Relaxed structures: Li2MgHgAs2

In Li2MgHgAs2, every As atom was replaced by Sb or Bi. Each began in the structure of Li2MgHgAs2, and the atoms and the lattice relaxed within its symmetry.

Li2MgHgAs2 (P-4m2), relaxed in PBEsol (VASP):
{"group": "P-4m2", "cell": {"a": 4.401, "c": 6.179}, "sites": [["As", "2g", 0, 0.5, 0.2402], ["Hg", "1d", 0, 0, 0.5], ["Li", "1a", 0, 0, 0], ["Li", "1c", 0.5, 0.5, 0.5], ["Mg", "1b", 0.5, 0.5, 0]]}

Li2MgHgAs2 (P-4m2), relaxed in SOGGA (VASP):
{"group": "P-4m2", "cell": {"a": 4.384, "c": 6.155}, "sites": [["As", "2g", 0, 0.5, 0.2412], ["Hg", "1d", 0, 0, 0.5], ["Li", "1a", 0, 0, 0], ["Li", "1c", 0.5, 0.5, 0.5], ["Mg", "1b", 0.5, 0.5, 0]]}

Li2MgHgAs2 (P-4m2), relaxed in LDA (GPAW):
{"group": "P-4m2", "cell": {"a": 4.354, "c": 6.111}, "sites": [["As", "2g", 0, 0.5, 0.2399], ["Hg", "1d", 0, 0, 0.5], ["Li", "1a", 0, 0, 0], ["Li", "1c", 0.5, 0.5, 0.5], ["Mg", "1b", 0.5, 0.5, 0]]}

Li2MgHgSb2 (P-4m2), relaxed in PBEsol (VASP):
{"group": "P-4m2", "cell": {"a": 4.693, "c": 6.588}, "sites": [["Hg", "1d", 0, 0, 0.5], ["Li", "1a", 0, 0, 0], ["Li", "1c", 0.5, 0.5, 0.5], ["Mg", "1b", 0.5, 0.5, 0], ["Sb", "2g", 0, 0.5, 0.2457]]}

Li2MgHgSb2 (P-4m2), relaxed in SOGGA (VASP):
{"group": "P-4m2", "cell": {"a": 4.675, "c": 6.56}, "sites": [["Hg", "1d", 0, 0, 0.5], ["Li", "1a", 0, 0, 0], ["Li", "1c", 0.5, 0.5, 0.5], ["Mg", "1b", 0.5, 0.5, 0], ["Sb", "2g", 0, 0.5, 0.2466]]}

Li2MgHgSb2 (P-4m2), relaxed in LDA (GPAW):
{"group": "P-4m2", "cell": {"a": 4.635, "c": 6.503}, "sites": [["Hg", "1d", 0, 0, 0.5], ["Li", "1a", 0, 0, 0], ["Li", "1c", 0.5, 0.5, 0.5], ["Mg", "1b", 0.5, 0.5, 0], ["Sb", "2g", 0, 0.5, 0.2452]]}

Li2MgHgBi2 (P-4m2), relaxed in PBEsol (VASP):
{"group": "P-4m2", "cell": {"a": 4.821, "c": 6.747}, "sites": [["Bi", "2g", 0, 0.5, 0.2441], ["Hg", "1d", 0, 0, 0.5], ["Li", "1a", 0, 0, 0], ["Li", "1c", 0.5, 0.5, 0.5], ["Mg", "1b", 0.5, 0.5, 0]]}

Li2MgHgBi2 (P-4m2), relaxed in SOGGA (VASP):
{"group": "P-4m2", "cell": {"a": 4.803, "c": 6.719}, "sites": [["Bi", "2g", 0, 0.5, 0.2451], ["Hg", "1d", 0, 0, 0.5], ["Li", "1a", 0, 0, 0], ["Li", "1c", 0.5, 0.5, 0.5], ["Mg", "1b", 0.5, 0.5, 0]]}

Li2MgHgBi2 (P-4m2), relaxed in LDA (GPAW):
{"group": "P-4m2", "cell": {"a": 4.762, "c": 6.662}, "sites": [["Bi", "2g", 0, 0.5, 0.2441], ["Hg", "1d", 0, 0, 0.5], ["Li", "1a", 0, 0, 0], ["Li", "1c", 0.5, 0.5, 0.5], ["Mg", "1b", 0.5, 0.5, 0]]}
